Relaxed structures from a DFT study of these cases:
- Mo(C6H6)2 adsorbed on a full inhibitor layer of acetylacetone (enol) (bound by Hacac → C5H7O2* + ½ H2; 2.7 per nm²) on bare W(110)
- the reaction [C5H7O2]* + Mo(C6H6)2 → [C5H7O2]Mo(C6H6)* + C6H6 at a full inhibitor layer of acetylacetone (enol) (bound by Hacac → C5H7O2* + ½ H2; 2.7 per nm²) on bare W(110)
- the reaction Mo(C6H6)2 → C12H11Mo* + H* (by C-H scission) at a full inhibitor layer of acetylacetone (enol) (bound by Hacac → C5H7O2* + ½ H2; 2.7 per nm²) on bare W(110)
- the reaction Mo(C6H6)2 → Mo(C6H6)* + C6H6* at a full inhibitor layer of acetylacetone (enol) (bound by Hacac → C5H7O2* + ½ H2; 2.7 per nm²) on bare W(110)
- Mo(C6H6)2 adsorbed on a full inhibitor layer of acetylacetone (enol) (bound by Hacac → C5H7O2* + ½ H2; 2.7 per nm²), less one molecule per cell, on bare W(110)
- the reaction Mo(C6H6)2 → C12H11Mo* + H* (by C-H scission) at a full inhibitor layer of acetylacetone (enol) (bound by Hacac → C5H7O2* + ½ H2; 2.7 per nm²), less one molecule per cell, on bare W(110)

They can include metastable forms and reference structures, such as a clean host or a free molecule. Learned potentials proposed many of the starting structures, and made any amorphous part.

A slab (C20H28O8W84), relaxed in r2SCAN+rVV10 with the first 42 atoms held:
140
Lattice="12.9382 0 0 -5.9863 11.47 0 0 0 25" pbc="T T F"
W 3.862 0.273 6
W 11.586 0.819 6
W 6.373 1.365 6
W 1.159 1.912 6
W 8.883 2.458 6
W 3.669 3.004 6
W -1.545 3.55 6
W 6.179 4.096 6
W 0.965 4.643 6
W 8.69 5.189 6
W 3.476 5.735 6
W -1.738 6.281 6
W 5.986 6.827 6
W 0.772 7.374 6
W 8.497 7.92 6
W 3.283 8.466 6
W -1.931 9.012 6
W 5.793 9.558 6
W 0.579 10.104 6
W -4.635 10.651 6
W 3.09 11.197 6
W 0 0 8.235
W 7.724 0.546 8.235
W 2.51 1.092 8.235
W 10.235 1.639 8.235
W 5.021 2.185 8.235
W -0.193 2.731 8.235
W 7.531 3.277 8.235
W 2.317 3.823 8.235
W 10.042 4.37 8.235
W 4.828 4.916 8.235
W -0.386 5.462 8.235
W 7.338 6.008 8.235
W 2.124 6.554 8.235
W -3.09 7.101 8.235
W 4.635 7.647 8.235
W -0.579 8.193 8.235
W 7.145 8.739 8.235
W 1.931 9.285 8.235
W -3.283 9.832 8.235
W 4.441 10.378 8.235
W -0.772 10.924 8.235
W 11.599 0.827 10.45
W 8.669 5.19 10.445
W 0.753 7.373 10.432
W -1.92 8.997 10.45
W 5.781 9.562 10.439
W 3.841 0.277 10.466
W 6.368 1.346 10.515
W 1.153 1.893 10.501
W 8.861 2.457 10.466
W 3.655 3.007 10.469
W -1.541 3.53 10.497
W 6.163 4.063 10.492
W 0.945 4.642 10.465
W 3.475 5.714 10.51
W -1.752 6.258 10.464
W 5.98 6.82 10.466
W 8.516 7.924 10.491
W 3.267 8.442 10.459
W 0.598 10.115 10.482
W -4.637 10.631 10.52
W 3.102 11.187 10.451
W 4.438 10.298 12.531
W 2.521 1.034 12.621
W 7.558 3.256 12.635
W -0.387 5.466 12.627
W 7.357 5.965 12.589
W 2.064 6.568 12.643
W -0.572 8.146 12.563
W -0.811 10.888 12.648
W 7.861 0.512 12.705
W 10.21 1.596 12.656
W -0.135 2.774 12.728
W 2.268 3.784 12.715
W 9.981 4.363 12.673
W 4.914 4.952 12.715
W -3.095 7.093 12.68
W 4.671 7.62 12.675
W 7.05 8.694 12.657
W 1.892 9.276 12.673
W -3.161 9.788 12.729
W 4.98 2.105 12.809
W 6.905 11.385 12.828
O 11.987 1.488 14.144
O 7.506 1.902 14.249
O 4.123 3.726 14.157
O -0.619 4.194 14.288
O 4.533 6.386 14.338
O -3.542 8.427 14.316
O 1.49 10.647 14.315
O -3.607 11.173 14.273
C 2.358 5.312 14.62
C 3.152 6.554 14.628
C 8.013 8.43 14.647
C 5.508 0.571 14.744
C 10.688 1.634 14.731
C 6.154 1.897 14.696
C 10.229 3.01 14.739
C -1.99 4.277 14.686
C 0.108 10.703 14.654
C 2.842 3.93 14.767
C 7.408 9.745 14.789
C -4.95 11.09 14.75
H 9.27 3.09 15.244
H 1.42 5.415 15.161
H 4.59 0.564 15.328
H 7.913 6.374 15.275
H -0.022 8.68 15.362
H 6.494 9.706 15.373
H 4.633 11.127 15.528
H -1.787 6.218 15.582
C 7.636 7.37 15.646
H 3.401 8.464 15.584
H 6.294 3.791 15.71
C -0.284 9.691 15.695
C 10.329 0.674 15.814
H 0.87 1.503 15.778
C -2.147 5.219 15.847
H 6.559 7.372 15.816
C 2.967 7.482 15.799
H 9.245 0.677 15.938
C 6.075 2.743 15.938
H -1.361 9.718 15.866
C 0.855 0.439 15.996
H 2.94 2.202 16.028
H 1.907 7.62 16.013
C 2.669 3.256 16.083
H 9.742 5.3 16.131
H 5.098 2.688 16.405
H 1.624 3.331 16.387
H -0.093 0.203 16.473
H 8.157 7.532 16.599
H 0.238 9.888 16.641
H 1.659 0.204 16.704
H 6.819 2.377 16.657
H -1.579 4.856 16.713
H 3.455 7.068 16.69
H 10.795 0.926 16.774
H 3.278 3.745 16.853

A slab (C26H34MoO8W84), relaxed in r2SCAN+rVV10 with the first 42 atoms held:
153
Lattice="12.9382 0 0 -5.9863 11.47 0 0 0 30" pbc="T T F"
W 3.862 0.273 6
W 11.586 0.819 6
W 6.373 1.365 6
W 1.159 1.912 6
W 8.883 2.458 6
W 3.669 3.004 6
W -1.545 3.55 6
W 6.179 4.096 6
W 0.965 4.643 6
W 8.69 5.189 6
W 3.476 5.735 6
W -1.738 6.281 6
W 5.986 6.827 6
W 0.772 7.374 6
W 8.497 7.92 6
W 3.283 8.466 6
W -1.931 9.012 6
W 5.793 9.558 6
W 0.579 10.104 6
W -4.635 10.651 6
W 3.09 11.197 6
W 0 0 8.235
W 7.724 0.546 8.235
W 2.51 1.092 8.235
W 10.235 1.639 8.235
W 5.021 2.185 8.235
W -0.193 2.731 8.235
W 7.531 3.277 8.235
W 2.317 3.823 8.235
W 10.042 4.37 8.235
W 4.828 4.916 8.235
W -0.386 5.462 8.235
W 7.338 6.008 8.235
W 2.124 6.554 8.235
W -3.09 7.101 8.235
W 4.635 7.647 8.235
W -0.579 8.193 8.235
W 7.145 8.739 8.235
W 1.931 9.285 8.235
W -3.283 9.832 8.235
W 4.441 10.378 8.235
W -0.772 10.924 8.235
W 8.666 5.185 10.435
W -1.76 6.271 10.448
W 0.754 7.376 10.443
W 0.567 10.135 10.422
W 3.834 0.292 10.472
W 11.594 0.817 10.462
W 6.369 1.357 10.516
W 1.158 1.893 10.504
W 8.865 2.449 10.483
W 3.651 3.012 10.479
W -1.538 3.528 10.491
W 6.164 4.068 10.486
W 0.946 4.66 10.453
W 3.476 5.742 10.512
W 5.996 6.825 10.451
W 8.51 7.927 10.499
W 3.291 8.443 10.467
W -1.925 9.003 10.45
W 5.778 9.545 10.468
W -4.642 10.637 10.538
W 3.104 11.188 10.46
W 2.557 1.057 12.646
W 10.002 4.389 12.616
W 4.947 4.924 12.621
W -0.402 5.485 12.635
W 7.333 5.947 12.583
W -0.607 8.134 12.556
W 1.847 9.281 12.566
W 4.442 10.243 12.635
W -0.761 10.887 12.63
W 7.869 0.507 12.707
W 10.259 1.536 12.712
W -0.11 2.816 12.692
W 7.586 3.223 12.673
W 2.278 3.807 12.683
W 2.078 6.566 12.701
W -3.126 7.106 12.672
W 7.065 8.698 12.675
W -3.132 9.799 12.724
W 5.059 2.095 12.812
W 4.644 7.586 12.831
W 6.907 11.384 12.83
O 12.021 1.583 14.118
O 7.622 1.865 14.302
O 4.38 3.908 14.273
O -0.447 4.25 14.337
O -3.495 8.447 14.334
O -3.506 11.194 14.286
O 1.603 10.548 14.387
C 2.35 5.226 14.528
C 10.29 3.213 14.581
C -1.822 4.426 14.613
C 8.059 8.476 14.648
Mo 3.007 8.686 14.635
C 0.176 10.633 14.64
C 6.257 1.848 14.718
C 3.054 3.937 14.72
C -4.865 11.145 14.72
C 5.61 0.517 14.756
C 10.753 1.826 14.772
C 7.456 9.805 14.75
O 4.205 6.958 14.921
H 1.383 5.09 15.004
C 2.862 6.577 15.011
H 9.362 3.337 15.136
H 4.691 0.518 15.34
H -0.039 8.592 15.292
H 8.027 6.457 15.357
H 6.552 9.79 15.352
H -1.577 6.35 15.547
C -0.327 9.602 15.619
C 7.678 7.445 15.677
H -1.417 9.632 15.67
H 4.017 10.256 15.699
H 0.906 1.541 15.788
H 6.413 3.713 15.784
C -2.008 5.37 15.771
H 6.594 7.381 15.779
C 0.969 0.474 15.986
H 3.139 2.199 15.983
C 6.182 2.664 15.984
C 2.841 3.247 16.028
H 9.873 5.505 15.993
C 10.677 1.32 16.167
H 11.068 0.314 16.255
H 1.788 3.296 16.302
C 2.272 6.862 16.396
H 0.083 0.175 16.539
H 9.638 1.325 16.494
H 5.207 2.608 16.455
H 1.251 6.489 16.454
H 1.84 0.281 16.624
H 0.079 9.759 16.627
H 6.928 2.268 16.686
H -1.513 4.962 16.664
H 8.132 7.672 16.653
H 2.234 7.928 16.679
C 3.707 9.9 16.709
H 11.254 1.968 16.84
H 3.42 3.746 16.817
H 1.956 11.142 16.774
H 5.447 8.658 16.945
H 2.892 6.382 17.16
C 2.598 10.473 17.336
C 4.578 9.082 17.43
C 2.324 10.166 18.661
C 4.302 8.786 18.758
H 1.453 10.591 19.144
H 4.968 8.137 19.314
C 3.171 9.317 19.37
H 2.954 9.08 20.405

A slab (C27H33MoO6W84), relaxed in r2SCAN+rVV10 with the first 42 atoms held:
151
Lattice="12.9382 0 0 -5.9863 11.47 0 0 0 27.5" pbc="T T F"
W 3.862 0.273 6
W 11.586 0.819 6
W 6.373 1.365 6
W 1.159 1.912 6
W 8.883 2.458 6
W 3.669 3.004 6
W -1.545 3.55 6
W 6.179 4.096 6
W 0.965 4.643 6
W 8.69 5.189 6
W 3.476 5.735 6
W -1.738 6.281 6
W 5.986 6.827 6
W 0.772 7.374 6
W 8.497 7.92 6
W 3.283 8.466 6
W -1.931 9.012 6
W 5.793 9.558 6
W 0.579 10.104 6
W -4.635 10.651 6
W 3.09 11.197 6
W 0 0 8.235
W 7.724 0.546 8.235
W 2.51 1.092 8.235
W 10.235 1.639 8.235
W 5.021 2.185 8.235
W -0.193 2.731 8.235
W 7.531 3.277 8.235
W 2.317 3.823 8.235
W 10.042 4.37 8.235
W 4.828 4.916 8.235
W -0.386 5.462 8.235
W 7.338 6.008 8.235
W 2.124 6.554 8.235
W -3.09 7.101 8.235
W 4.635 7.647 8.235
W -0.579 8.193 8.235
W 7.145 8.739 8.235
W 1.931 9.285 8.235
W -3.283 9.832 8.235
W 4.441 10.378 8.235
W -0.772 10.924 8.235
W 8.662 5.203 10.446
W 3.102 11.198 10.449
W 3.845 0.279 10.453
W 11.595 0.833 10.452
W 6.372 1.352 10.506
W 1.147 1.883 10.489
W 8.86 2.466 10.464
W 3.668 3.003 10.458
W -1.541 3.54 10.499
W 6.16 4.073 10.489
W 0.96 4.646 10.47
W 3.481 5.736 10.472
W -1.76 6.264 10.472
W 5.979 6.817 10.479
W 0.764 7.368 10.455
W 8.503 7.931 10.506
W 3.272 8.441 10.469
W -1.92 8.99 10.452
W 5.783 9.558 10.457
W 0.609 10.11 10.476
W -4.638 10.632 10.524
W 4.447 10.349 12.53
W 2.578 1.1 12.631
W 7.543 3.288 12.625
W 2.313 3.776 12.583
W 7.319 5.988 12.598
W -0.578 8.135 12.573
W 1.914 9.277 12.648
W -0.791 10.852 12.62
W 7.858 0.526 12.734
W 10.199 1.628 12.664
W -0.141 2.799 12.713
W 9.967 4.381 12.678
W 4.808 4.916 12.707
W -0.377 5.464 12.651
W 2.086 6.539 12.707
W -3.127 7.101 12.69
W 4.654 7.666 12.741
W 7.069 8.739 12.734
W -3.151 9.816 12.7
W 5.009 2.102 12.785
W 6.932 11.422 12.816
O 12.01 1.513 14.147
O 7.268 1.918 14.19
O -0.555 4.215 14.337
O -3.529 8.523 14.3
O 1.502 10.646 14.326
O -3.469 11.233 14.256
C 2.885 5.053 14.543
C 0.116 10.623 14.646
C 5.413 0.435 14.704
C 10.714 1.661 14.73
C 10.258 3.042 14.727
C -1.938 4.306 14.682
C 8.046 8.596 14.717
C 7.454 9.953 14.747
C -4.818 11.269 14.694
C 5.94 1.818 14.766
H 2.324 4.129 14.811
C 5.093 6.221 14.839
C 2.945 7.552 14.774
C 4.322 4.988 14.903
C 2.179 6.306 14.914
C 4.415 7.522 14.971
H 2.461 8.465 15.113
H 4.459 0.347 15.22
H 9.306 3.133 15.245
H 4.766 4.062 15.223
H 6.125 6.172 15.161
H 1.159 6.3 15.275
H 0.084 8.573 15.325
H 4.912 8.36 15.44
H 6.58 9.967 15.394
H 4.649 11.16 15.539
H -1.774 6.248 15.589
H 1.331 1.707 15.674
H 8.101 6.702 15.725
C -0.231 9.569 15.663
C 10.37 0.712 15.83
C -2.121 5.242 15.846
H -1.31 9.539 15.823
C 1.072 0.672 15.917
C 7.849 7.744 15.94
H 9.29 0.732 15.988
C 5.977 2.433 16.14
H 6.391 3.445 16.11
H 9.765 5.304 16.122
H 0.072 0.66 16.343
H 6.827 7.793 16.315
H 4.978 2.474 16.58
H 0.269 9.776 16.62
H 1.776 0.302 16.673
H -1.553 4.882 16.714
Mo 3.595 6.181 16.726
H 8.519 8.095 16.735
H 10.869 0.959 16.776
H 6.612 1.829 16.801
H 3.487 3.619 18.301
H 1.35 4.898 18.251
H 1.379 7.412 18.348
C 3.507 4.698 18.397
H 5.686 4.826 18.42
C 2.29 5.425 18.366
C 4.757 5.381 18.434
C 2.304 6.854 18.401
C 4.769 6.808 18.508
H 5.715 7.336 18.527
C 3.548 7.535 18.508
H 3.566 8.619 18.494

A slab (C27H33MoO6W84), relaxed in r2SCAN+rVV10 with the first 42 atoms held:
151
Lattice="12.9382 0 0 -5.9863 11.47 0 0 0 27.5" pbc="T T F"
W 3.862 0.273 6
W 11.586 0.819 6
W 6.373 1.365 6
W 1.159 1.912 6
W 8.883 2.458 6
W 3.669 3.004 6
W -1.545 3.55 6
W 6.179 4.096 6
W 0.965 4.643 6
W 8.69 5.189 6
W 3.476 5.735 6
W -1.738 6.281 6
W 5.986 6.827 6
W 0.772 7.374 6
W 8.497 7.92 6
W 3.283 8.466 6
W -1.931 9.012 6
W 5.793 9.558 6
W 0.579 10.104 6
W -4.635 10.651 6
W 3.09 11.197 6
W 0 0 8.235
W 7.724 0.546 8.235
W 2.51 1.092 8.235
W 10.235 1.639 8.235
W 5.021 2.185 8.235
W -0.193 2.731 8.235
W 7.531 3.277 8.235
W 2.317 3.823 8.235
W 10.042 4.37 8.235
W 4.828 4.916 8.235
W -0.386 5.462 8.235
W 7.338 6.008 8.235
W 2.124 6.554 8.235
W -3.09 7.101 8.235
W 4.635 7.647 8.235
W -0.579 8.193 8.235
W 7.145 8.739 8.235
W 1.931 9.285 8.235
W -3.283 9.832 8.235
W 4.441 10.378 8.235
W -0.772 10.924 8.235
W 8.665 5.197 10.443
W 3.275 8.441 10.447
W 5.788 9.575 10.44
W 3.103 11.196 10.444
W 3.842 0.275 10.45
W 11.597 0.835 10.457
W 6.366 1.346 10.504
W 1.154 1.896 10.503
W 8.86 2.461 10.461
W 3.667 3.006 10.485
W -1.542 3.535 10.505
W 6.155 4.065 10.494
W 0.965 4.641 10.493
W 3.471 5.719 10.473
W -1.753 6.255 10.477
W 5.981 6.81 10.469
W 0.766 7.366 10.452
W 8.504 7.928 10.503
W -1.921 8.983 10.451
W 0.604 10.104 10.475
W -4.642 10.627 10.524
W 4.434 10.325 12.54
W 2.565 1.084 12.624
W 7.538 3.293 12.616
W -0.361 5.475 12.642
W 7.317 5.98 12.594
W 4.663 7.679 12.59
W -0.585 8.144 12.575
W -0.813 10.844 12.62
W 7.848 0.515 12.721
W 10.179 1.602 12.658
W -0.151 2.782 12.736
W 2.318 3.755 12.711
W 9.95 4.368 12.684
W 4.787 4.929 12.745
W 2.075 6.579 12.697
W -3.125 7.088 12.691
W 7.047 8.716 12.716
W 1.914 9.271 12.653
W -3.171 9.799 12.707
W 5.015 2.088 12.781
W 6.917 11.408 12.822
O 12.005 1.499 14.172
O 7.233 1.896 14.157
O -0.715 4.175 14.271
O -3.563 8.473 14.312
O 1.456 10.619 14.294
O -3.511 11.197 14.254
C 3.943 6.542 14.5
C 0.075 10.598 14.643
C 5.392 0.42 14.713
C 10.693 1.604 14.73
C 10.175 2.958 14.743
C -2.082 4.249 14.692
H 4.615 7.406 14.739
C 8.001 8.533 14.687
C -4.854 11.201 14.718
C 5.928 1.797 14.775
C 7.433 9.885 14.781
C 4.509 5.23 14.937
C 2.539 6.82 14.919
C 3.563 4.111 14.95
C 1.618 5.711 14.992
C 2.136 4.354 15.068
H 4.439 0.338 15.233
H 9.214 3.003 15.249
H 3.912 3.133 15.224
H 0.601 5.886 15.312
H 2.256 7.809 15.255
H 0.045 8.548 15.314
H 1.466 3.558 15.361
H 5.5 5.148 15.364
H 7.891 6.528 15.445
H 6.542 9.894 15.402
H 4.656 11.081 15.497
H -1.901 6.18 15.617
H 1.369 1.604 15.735
C -0.257 9.545 15.664
C 10.354 0.623 15.803
C 7.666 7.55 15.775
H -1.333 9.52 15.846
H 9.272 0.617 15.949
C -2.227 5.167 15.873
C 1.05 0.583 15.955
H 6.606 7.602 16.03
C 6.019 2.412 16.148
H 6.352 3.451 16.095
H 9.667 5.219 16.183
H 0.041 0.618 16.359
H 0.264 9.743 16.611
H 1.718 0.169 16.721
H 6.749 1.851 16.746
H 5.066 2.378 16.677
H -1.631 4.803 16.722
H 8.256 7.756 16.679
H 10.835 0.861 16.761
Mo 3.141 5.551 16.764
H 0.983 6.94 18.345
H 0.887 4.431 18.39
C 1.895 6.36 18.413
H 3.217 8.086 18.435
H 2.987 3.09 18.503
C 3.038 4.173 18.531
H 5.219 4.236 18.539
C 4.306 4.818 18.517
C 1.844 4.934 18.467
C 4.354 6.245 18.534
H 5.312 6.749 18.512
C 3.162 7.006 18.494

A slab (C27H33MoO6W84), relaxed in r2SCAN+rVV10 with the first 42 atoms held:
151
Lattice="12.9382 0 0 -5.9863 11.47 0 0 0 27.5" pbc="T T F"
W 3.862 0.273 6
W 11.586 0.819 6
W 6.373 1.365 6
W 1.159 1.912 6
W 8.883 2.458 6
W 3.669 3.004 6
W -1.545 3.55 6
W 6.179 4.096 6
W 0.965 4.643 6
W 8.69 5.189 6
W 3.476 5.735 6
W -1.738 6.281 6
W 5.986 6.827 6
W 0.772 7.374 6
W 8.497 7.92 6
W 3.283 8.466 6
W -1.931 9.012 6
W 5.793 9.558 6
W 0.579 10.104 6
W -4.635 10.651 6
W 3.09 11.197 6
W 0 0 8.235
W 7.724 0.546 8.235
W 2.51 1.092 8.235
W 10.235 1.639 8.235
W 5.021 2.185 8.235
W -0.193 2.731 8.235
W 7.531 3.277 8.235
W 2.317 3.823 8.235
W 10.042 4.37 8.235
W 4.828 4.916 8.235
W -0.386 5.462 8.235
W 7.338 6.008 8.235
W 2.124 6.554 8.235
W -3.09 7.101 8.235
W 4.635 7.647 8.235
W -0.579 8.193 8.235
W 7.145 8.739 8.235
W 1.931 9.285 8.235
W -3.283 9.832 8.235
W 4.441 10.378 8.235
W -0.772 10.924 8.235
W 8.662 5.203 10.445
W 3.102 11.198 10.448
W 3.846 0.28 10.453
W 11.594 0.833 10.453
W 6.373 1.351 10.505
W 1.147 1.883 10.489
W 8.86 2.467 10.463
W 3.668 3.002 10.46
W -1.541 3.54 10.5
W 6.16 4.073 10.489
W 0.96 4.646 10.471
W 3.481 5.736 10.472
W -1.759 6.264 10.473
W 5.979 6.818 10.479
W 0.764 7.368 10.455
W 8.503 7.931 10.507
W 3.272 8.44 10.469
W -1.92 8.989 10.452
W 5.783 9.558 10.457
W 0.609 10.109 10.476
W -4.638 10.632 10.523
W 4.446 10.349 12.531
W 2.577 1.099 12.63
W 7.541 3.295 12.62
W 2.313 3.774 12.584
W 7.318 5.99 12.598
W -0.578 8.135 12.574
W 1.915 9.277 12.646
W -0.794 10.849 12.62
W 7.853 0.525 12.733
W 10.193 1.629 12.664
W -0.142 2.798 12.715
W 9.964 4.382 12.68
W 4.808 4.914 12.706
W -0.376 5.464 12.651
W 2.087 6.537 12.708
W -3.127 7.102 12.691
W 4.653 7.668 12.741
W 7.068 8.739 12.735
W -3.154 9.816 12.7
W 5.011 2.101 12.792
W 6.931 11.423 12.815
O 12.01 1.512 14.149
O 7.232 1.917 14.173
O -0.564 4.214 14.334
O -3.532 8.524 14.3
O 1.497 10.643 14.327
O -3.47 11.233 14.257
C 2.892 5.048 14.54
C 0.112 10.612 14.647
C 5.402 0.419 14.71
C 10.712 1.657 14.73
C 10.253 3.037 14.728
C -1.947 4.303 14.682
C 8.043 8.599 14.719
C 7.452 9.957 14.746
C -4.818 11.271 14.694
C 5.914 1.806 14.776
H 2.332 4.124 14.808
C 5.098 6.219 14.845
C 2.95 7.547 14.781
C 4.328 4.985 14.904
C 2.185 6.3 14.916
C 4.418 7.517 14.975
H 2.466 8.459 15.121
H 4.447 0.322 15.223
H 9.301 3.125 15.247
H 4.77 4.061 15.228
H 6.13 6.17 15.165
H 1.166 6.293 15.279
H 0.087 8.558 15.313
H 4.916 8.359 15.435
H 6.577 9.971 15.394
H 4.645 11.153 15.533
H -1.782 6.243 15.593
H 1.336 1.708 15.675
H 8.099 6.708 15.733
C -0.232 9.551 15.658
C 10.368 0.705 15.827
C -2.128 5.236 15.849
H -1.31 9.515 15.821
C 1.073 0.674 15.917
C 7.846 7.751 15.944
H 9.289 0.725 15.988
H 6.383 3.429 16.118
H 9.757 5.298 16.126
C 5.967 2.418 16.151
H 0.072 0.667 16.341
H 6.824 7.801 16.32
H 4.972 2.462 16.601
H 0.27 9.753 16.615
H 1.773 0.301 16.674
H -1.56 4.875 16.716
Mo 3.6 6.18 16.731
H 8.516 8.105 16.738
H 10.869 0.948 16.773
H 6.607 1.811 16.804
H 3.177 3.647 18.308
H 1.219 5.183 18.263
H 5.513 4.576 18.398
C 3.332 4.715 18.404
C 4.659 5.241 18.431
C 2.217 5.589 18.38
C 2.409 7.004 18.413
H 1.56 7.673 18.354
C 4.853 6.652 18.523
H 5.857 7.057 18.541
C 3.733 7.524 18.51
H 3.887 8.596 18.501

A slab (C27H33MoO6W84, net moment 1 μB), relaxed in r2SCAN+rVV10 with the first 42 atoms held:
151
Lattice="12.9382 0 0 -5.9863 11.47 0 0 0 27.5" pbc="T T F"
W 3.862 0.273 6
W 11.586 0.819 6
W 6.373 1.365 6
W 1.159 1.912 6
W 8.883 2.458 6
W 3.669 3.004 6
W -1.545 3.55 6
W 6.179 4.096 6
W 0.965 4.643 6
W 8.69 5.189 6
W 3.476 5.735 6
W -1.738 6.281 6
W 5.986 6.827 6
W 0.772 7.374 6
W 8.497 7.92 6
W 3.283 8.466 6
W -1.931 9.012 6
W 5.793 9.558 6
W 0.579 10.104 6
W -4.635 10.651 6
W 3.09 11.197 6
W 0 0 8.235
W 7.724 0.546 8.235
W 2.51 1.092 8.235
W 10.235 1.639 8.235
W 5.021 2.185 8.235
W -0.193 2.731 8.235
W 7.531 3.277 8.235
W 2.317 3.823 8.235
W 10.042 4.37 8.235
W 4.828 4.916 8.235
W -0.386 5.462 8.235
W 7.338 6.008 8.235
W 2.124 6.554 8.235
W -3.09 7.101 8.235
W 4.635 7.647 8.235
W -0.579 8.193 8.235
W 7.145 8.739 8.235
W 1.931 9.285 8.235
W -3.283 9.832 8.235
W 4.441 10.378 8.235
W -0.772 10.924 8.235
W 8.662 5.202 10.446
W 3.103 11.2 10.448
W 3.845 0.281 10.455
W 11.595 0.833 10.453
W 6.372 1.352 10.506
W 1.147 1.884 10.489
W 8.86 2.467 10.464
W 3.667 3.002 10.459
W -1.541 3.541 10.5
W 6.159 4.073 10.491
W 0.959 4.646 10.471
W 3.482 5.738 10.472
W -1.76 6.264 10.473
W 5.98 6.817 10.477
W 0.765 7.368 10.454
W 8.504 7.932 10.507
W 3.273 8.44 10.468
W -1.92 8.991 10.452
W 5.782 9.558 10.458
W 0.609 10.11 10.476
W -4.638 10.632 10.525
W 4.449 10.354 12.531
W 2.579 1.099 12.633
W 7.541 3.29 12.624
W 2.315 3.778 12.581
W 7.323 5.992 12.596
W -0.576 8.135 12.571
W 1.918 9.281 12.642
W -0.789 10.85 12.619
W 7.855 0.524 12.735
W 10.197 1.63 12.664
W -0.142 2.799 12.713
W 9.964 4.382 12.681
W 4.81 4.917 12.709
W -0.377 5.466 12.652
W 2.084 6.542 12.71
W -3.127 7.103 12.692
W 4.654 7.664 12.745
W 7.072 8.742 12.737
W -3.151 9.817 12.702
W 5.009 2.102 12.791
W 6.934 11.424 12.815
O 12.012 1.514 14.151
O 7.256 1.918 14.185
O -0.563 4.216 14.335
O -3.526 8.525 14.304
O 1.51 10.647 14.333
O -3.465 11.235 14.261
C 2.893 5.057 14.527
C 0.123 10.616 14.644
C 5.414 0.425 14.706
C 10.714 1.658 14.731
C 10.255 3.038 14.729
C -1.946 4.305 14.684
C 2.942 7.563 14.716
C 8.048 8.6 14.719
C 7.455 9.958 14.746
C -4.815 11.274 14.693
C 5.931 1.811 14.77
H 2.334 4.135 14.804
C 5.104 6.235 14.774
C 4.328 4.997 14.906
C 2.181 6.309 14.912
C 4.416 7.537 14.954
H 6.126 6.193 15.128
H 2.464 8.47 15.083
H 4.46 0.331 15.22
H 9.302 3.126 15.246
H 4.766 4.082 15.261
H 1.172 6.297 15.302
H 0.094 8.564 15.316
H 6.58 9.972 15.393
H 4.894 8.354 15.478
H 4.65 11.155 15.534
H -1.782 6.244 15.595
H 1.338 1.709 15.677
H 8.102 6.708 15.73
C -0.226 9.558 15.657
C 10.37 0.706 15.828
H -1.305 9.523 15.816
C 1.075 0.675 15.918
C -2.127 5.237 15.851
C 7.848 7.75 15.942
H 9.29 0.724 15.986
C 5.975 2.422 16.146
H 6.391 3.434 16.114
H 9.759 5.298 16.13
H 0.074 0.667 16.341
H 6.825 7.799 16.313
H 4.978 2.461 16.591
H 0.272 9.764 16.616
H 1.775 0.301 16.675
H -1.557 4.876 16.717
Mo 3.615 6.197 16.739
H 8.515 8.103 16.74
H 10.869 0.95 16.774
H 6.614 1.817 16.802
H 1.342 4.938 18.21
H 3.47 3.643 18.296
C 2.281 5.458 18.34
H 1.392 7.453 18.268
C 3.497 4.72 18.388
H 5.678 4.845 18.413
C 2.309 6.889 18.383
C 4.751 5.403 18.456
C 4.776 6.83 18.514
H 5.724 7.351 18.532
C 3.555 7.569 18.489
H 3.58 8.651 18.467
